Relaxed structures: Pm-3m HoMg(110) on I-42d AgInTe2(110)

6 cells of HoMg(110) on 2 of AgInTe2(110), with [1-12] along [1-10]; the film is strained by −0.3% and −2.7% in the plane and +0.6% along its normal. The learned potential PET-MAD placed the film on the substrate, for up to three pairs of terminations. DFT then relaxed up to 6 Å on each side of the interface, with the rest of the substrate held and the rest of the film rigid, and the same atoms of each slab alone.

The interface (20 Ag, 30 Ho, 20 In, 30 Mg and 40 Te atoms), relaxed in r2SCAN+rVV10:
140
Lattice="5.3875 7.4418 0 -10.2796 7.4418 0 0 0 48" pbc="T T F"
Te -1.247 6.55 6.815
Te -3.693 13.991 6.815
Te -6.416 10.289 7.316
Te 1.418 10.289 7.316
In -1.621 4.16 8.013
In -4.067 11.602 8.013
Ag -6.917 7.601 8.066
Ag 0.917 7.601 8.066
Ag -2.165 7.15 9.336
Ag -4.611 14.591 9.336
Te 0.016 2.611 9.644
In 2.587 3.719 9.638
Te -4.969 6.512 9.647
Te 2.864 6.512 9.647
Te -2.43 10.053 9.644
In 0.141 11.161 9.638
Te -3.843 2.807 11.909
Ag -1.223 3.721 11.889
Te -1.173 6.496 11.87
In -6.363 7.442 11.889
In 1.471 7.442 11.889
Te -6.289 10.248 11.909
Ag -3.669 11.163 11.889
Te -3.619 13.938 11.87
In 0 0 14.186
Te 0.073 2.807 14.167
Ag -5.14 3.721 14.186
Ag 2.694 3.721 14.186
Te -5.089 6.496 14.206
Te 2.744 6.496 14.206
In -2.446 7.442 14.186
Te -2.373 10.248 14.167
In -1.223 3.721 16.483
Te -8.983 6.527 16.503
Te -1.15 6.528 16.503
Ag -6.363 7.442 16.483
Ag 1.471 7.442 16.483
Te -6.312 10.217 16.463
Te 1.521 10.217 16.463
In -3.669 11.163 16.483
Ag 0 0 18.78
Te 0.05 2.775 18.799
In -5.14 3.721 18.78
In 2.694 3.721 18.78
Te -5.066 6.527 18.76
Te 2.767 6.527 18.76
Ag -2.446 7.442 18.78
Te -2.396 10.217 18.799
Te -3.843 2.807 21.096
Ag -1.223 3.721 21.077
Te -1.173 6.496 21.057
In -6.363 7.442 21.077
In 1.471 7.442 21.077
Te -6.289 10.248 21.096
Ag -3.669 11.163 21.077
Te -3.619 13.938 21.057
In 0 0 23.373
Te 0.073 2.807 23.354
Ag -5.14 3.721 23.373
Ag 2.694 3.721 23.373
Te -5.089 6.496 23.393
Te 2.744 6.496 23.393
In -2.446 7.442 23.373
Te -2.373 10.248 23.354
Ag 1.141 7.361 25.43
In -4.002 11.118 25.421
Te 1.627 10.099 25.495
Te -8.854 6.444 25.591
In -1.153 3.678 25.751
Te -6.605 10.216 25.772
Te -1.438 6.534 25.854
Ag -6.153 7.426 25.862
Te 0.316 2.575 28.016
Te -4.876 6.121 28.081
Te -3.29 10.261 28.084
Te 1.679 6.579 28.159
In 1.006 10.358 28.165
In -6.366 11.866 28.173
Ag -4.368 13.975 28.233
Ag -1.14 8.227 28.385
Mg -1.74 2.84 30.134
Mg -6.923 6.479 30.128
Ho -4.083 8.198 30.219
Ho 1.095 4.52 30.325
Mg 3.674 6.579 30.284
Mg -1.461 10.223 30.32
Mg -1.516 6.309 30.38
Ho -4.144 12.013 30.422
Ho -9.471 8.347 30.512
Ho 1.069 8.351 30.523
Mg -6.708 9.989 30.493
Ho -4.281 4.647 30.631
Ho -1.588 4.537 32.944
Mg 1.013 6.395 33.018
Ho -6.761 8.207 32.958
Ho -1.554 8.289 32.986
Ho 3.679 8.313 32.964
Mg -4.151 10.082 32.975
Ho -1.491 12.008 32.986
Ho -6.677 12.053 33.033
Mg 1.014 2.748 33.054
Mg -4.159 6.496 33.076
Mg 1.096 10.155 33.128
Mg -4.052 13.867 33.081
Mg -1.671 2.709 35.662
Ho -4.241 4.569 35.662
Ho 0.981 4.569 35.662
Mg -6.811 6.429 35.662
Mg -1.589 6.429 35.662
Mg 3.634 6.43 35.662
Ho -9.381 8.29 35.662
Ho -4.159 8.29 35.662
Ho 1.064 8.29 35.662
Mg -6.728 10.15 35.662
Mg -1.506 10.15 35.662
Ho -4.076 12.011 35.662
Mg 0.945 2.71 38.32
Mg -4.194 6.43 38.32
Mg 1.028 6.43 38.32
Mg -4.112 10.151 38.32
Mg 1.111 10.151 38.32
Mg -4.029 13.872 38.32
Ho -1.629 4.568 38.403
Ho -6.769 8.289 38.403
Ho -1.547 8.289 38.403
Ho 3.676 8.289 38.403
Ho -6.686 12.01 38.403
Ho -1.464 12.01 38.403
Ho -4.243 4.572 40.954
Ho 0.98 4.572 40.954
Ho -9.383 8.293 40.954
Ho -4.16 8.293 40.954
Ho 1.062 8.293 40.954
Ho -4.078 12.014 40.954
Mg -1.674 2.712 41.096
Mg -6.814 6.432 41.096
Mg -1.591 6.432 41.096
Mg 3.631 6.432 41.096
Mg -6.731 10.153 41.096
Mg -1.509 10.153 41.096

The strained slab of Pm-3m HoMg(110) alone (30 Ho and 30 Mg atoms), relaxed in r2SCAN+rVV10:
60
Lattice="5.3875 7.4418 0 -10.2796 7.4418 0 0 0 24" pbc="T T F"
Mg -1.642 2.712 6.567
Mg -6.782 6.433 6.567
Mg -1.559 6.433 6.567
Mg 3.663 6.433 6.567
Mg -6.699 10.153 6.567
Mg -1.477 10.153 6.567
Ho -4.212 4.572 6.873
Ho 1.011 4.572 6.873
Ho -9.352 8.293 6.873
Ho -4.129 8.293 6.873
Ho 1.093 8.293 6.873
Ho -4.047 12.014 6.873
Ho -1.6 4.572 9.257
Ho -6.74 8.293 9.257
Ho -1.518 8.293 9.257
Ho 3.705 8.293 9.257
Ho -6.657 12.014 9.257
Ho -1.435 12.014 9.257
Mg 0.97 2.712 9.429
Mg -4.17 6.433 9.429
Mg 1.052 6.433 9.429
Mg -4.087 10.153 9.429
Mg 1.135 10.153 9.429
Mg -4.005 13.874 9.429
Mg -1.642 2.712 12.004
Ho -4.212 4.572 12.004
Ho 1.01 4.572 12.004
Mg -6.782 6.432 12.004
Mg -1.559 6.433 12.004
Mg 3.663 6.433 12.004
Ho -9.352 8.293 12.004
Ho -4.129 8.293 12.004
Ho 1.093 8.293 12.004
Mg -6.699 10.153 12.004
Mg -1.477 10.153 12.004
Ho -4.047 12.014 12.004
Mg 0.975 2.713 14.662
Ho -1.6 4.571 14.746
Mg -4.165 6.433 14.662
Mg 1.057 6.433 14.662
Ho -6.74 8.292 14.746
Ho -1.517 8.292 14.746
Ho 3.705 8.292 14.746
Mg -4.082 10.154 14.662
Mg 1.14 10.154 14.662
Ho -6.657 12.013 14.746
Ho -1.435 12.013 14.746
Mg -4 13.875 14.662
Ho -4.213 4.575 17.297
Ho 1.009 4.575 17.297
Ho -9.353 8.296 17.297
Ho -4.131 8.296 17.297
Ho 1.091 8.296 17.297
Ho -4.048 12.017 17.297
Mg -1.645 2.715 17.439
Mg -6.784 6.435 17.439
Mg -1.562 6.435 17.439
Mg 3.66 6.435 17.439
Mg -6.702 10.156 17.439
Mg -1.479 10.156 17.439
